Relaxed surfaces of RbCrV2O7 (P21/c)

Miller indices refer to the conventional cell with roughly a = 7.9 Å, b = 10.5 Å, c = 8.7 Å, beta = 105.8°. A slab's termination, or an adsorbate's site, needn't be the most stable one. Unless it was free, the lattice is the bulk crystal's, which may come from another functional.

A (110) slab (16 Cr, 112 O, 16 Rb and 32 V atoms), relaxed in r2SCAN+U:
176
Lattice="8.748 0 0 -3.5555 25.3435 0 0 0 28.9722" pbc="T T F"
O 3.871 3.699 8.103
O -2.28 16.37 8.103
O 4.668 8.368 8.221
O -1.484 21.04 8.221
Rb 2.685 6.238 8.496
Rb 5.281 18.91 8.496
Rb 6.708 11.704 9.366
Rb 0.556 24.376 9.366
O 2.643 1.66 9.613
V 3.811 3.083 9.593
O 5.239 14.331 9.613
V 6.407 15.755 9.593
V 5.202 8.506 9.743
V -0.95 21.177 9.743
O 6.928 8.509 9.777
O 0.776 21.181 9.777
O 5.328 2.437 10.082
O 7.79 3.627 10.058
O -0.272 6.336 10.084
O -0.823 15.109 10.082
O 1.638 16.299 10.058
O 2.325 19.008 10.084
O 4.594 9.96 10.42
O -1.558 22.632 10.42
O 0.167 10.104 10.478
O 2.764 22.776 10.478
O 3.159 4.315 10.607
Cr -0.16 8.2 10.64
O 5.755 16.987 10.607
Cr 2.437 20.871 10.64
Cr 7.058 1.934 10.686
O 4.423 7.171 10.692
Cr 0.907 14.606 10.686
O -1.729 19.843 10.692
O 6.429 0.105 10.933
O 0.113 1.289 10.881
O 0.277 12.777 10.933
O 2.71 13.96 10.881
V -0.569 4.958 11.014
O 1.738 7.882 10.995
V 2.027 17.629 11.014
O 4.334 20.554 10.995
V 1.78 1.237 11.096
V 4.376 13.909 11.096
V 0.804 11.268 11.535
V 3.4 23.94 11.535
O 4.93 12.379 11.58
O -1.222 25.051 11.58
O 2.442 11.136 11.732
O 5.039 23.808 11.732
V 3.151 7.535 11.869
V 5.748 20.207 11.869
O 0.757 4.63 12.003
O 3.353 17.301 12.003
O 6.792 5.242 12.134
O 0.64 17.913 12.134
Cr 4.261 10.636 12.208
Cr -1.891 23.307 12.208
O 2.279 2.299 12.321
O 4.875 14.971 12.321
O 6.805 2.404 12.484
Cr 2.616 4.24 12.473
O -0.649 8.26 12.467
O 0.653 15.076 12.484
Cr 5.212 16.912 12.473
O 1.947 20.932 12.467
O 3.655 8.843 12.833
O 6.099 10.218 12.765
O -2.496 21.515 12.833
O -0.053 22.889 12.765
O 2.94 6.175 12.862
O 5.536 18.847 12.862
O 4.459 3.822 13.021
O -1.693 16.494 13.021
V 6.122 3.886 13.06
O -0.006 10.991 13.117
V -0.03 16.558 13.06
O 2.59 23.663 13.117
V -1.185 9.654 13.342
V 1.411 22.326 13.342
Rb 4.364 0.666 13.625
Rb -1.788 13.338 13.625
O 3.908 11.486 14.012
O -2.244 24.157 14.013
O 2.026 4.031 14.349
O 4.623 16.703 14.349
Rb 0.047 1.772 14.457
Rb -0.047 6.281 14.515
Rb 2.643 14.444 14.457
Rb 2.549 18.953 14.515
O 6.722 4.021 14.623
O 0.57 16.693 14.623
O 7.436 9.239 14.96
O 1.284 21.91 14.96
Rb 4.384 7.386 15.347
Rb -1.768 20.058 15.347
V 3.782 11.07 15.63
V -2.37 23.742 15.63
V 2.626 4.166 15.912
O 2.602 9.733 15.855
V 5.223 16.838 15.912
O 5.199 22.405 15.855
O 4.289 4.23 15.952
O -1.863 16.902 15.952
O 5.808 1.877 16.11
O -1.059 11.881 16.139
O -0.344 14.549 16.11
O 1.537 24.553 16.139
O 5.245 10.507 16.207
O -0.906 23.179 16.207
Cr 6.132 3.813 16.499
O 1.943 5.649 16.488
O 3.246 12.464 16.505
Cr -0.02 16.484 16.499
O 4.54 18.32 16.488
O -2.906 25.136 16.505
O 6.469 5.753 16.652
O 0.318 18.425 16.652
O 1.956 2.811 16.838
Cr 7.083 10.089 16.765
O 4.553 15.483 16.838
Cr 0.931 22.76 16.765
O 7.991 3.423 16.969
O 1.84 16.095 16.969
V 5.597 0.517 17.104
V -0.555 13.189 17.104
O 0.154 9.589 17.24
O 2.75 22.26 17.24
O 6.414 8.345 17.392
V 1.792 9.456 17.437
O 0.263 21.017 17.392
V 4.389 22.128 17.437
V 6.968 6.816 17.877
V 0.816 19.488 17.877
O 7.01 0.171 17.977
V 0.569 3.095 17.958
O 2.319 7.947 18.039
O 0.859 12.842 17.977
V 3.165 15.767 17.958
O 4.915 20.619 18.039
O -0.113 6.764 18.091
O 2.483 19.436 18.091
O 4.325 0.881 18.281
Cr 1.69 6.119 18.286
Cr 2.756 12.525 18.333
O -1.827 13.553 18.281
Cr 4.286 18.791 18.286
Cr -3.396 25.196 18.333
O 5.589 3.737 18.365
O -0.563 16.409 18.365
O 2.429 10.62 18.494
O 5.025 23.292 18.494
O 6.75 10.764 18.552
O 0.599 23.436 18.552
O 0.272 1.716 18.889
O 0.958 4.425 18.914
O 3.42 5.616 18.89
O 2.868 14.388 18.889
O 3.554 17.097 18.914
O 6.016 18.287 18.891
O 4.416 12.215 19.195
V 6.142 12.219 19.23
O -1.735 24.887 19.195
V -0.01 24.891 19.23
V 4.937 4.97 19.379
O 6.105 6.393 19.359
V -1.215 17.641 19.379
O -0.047 19.065 19.359
Rb 4.636 9.02 19.606
Rb -1.516 21.692 19.606
Rb 6.063 1.815 20.476
Rb -0.089 14.487 20.476
O 6.676 12.356 20.751
O 0.525 25.028 20.751
O 4.877 4.354 20.869
O -1.275 17.026 20.869
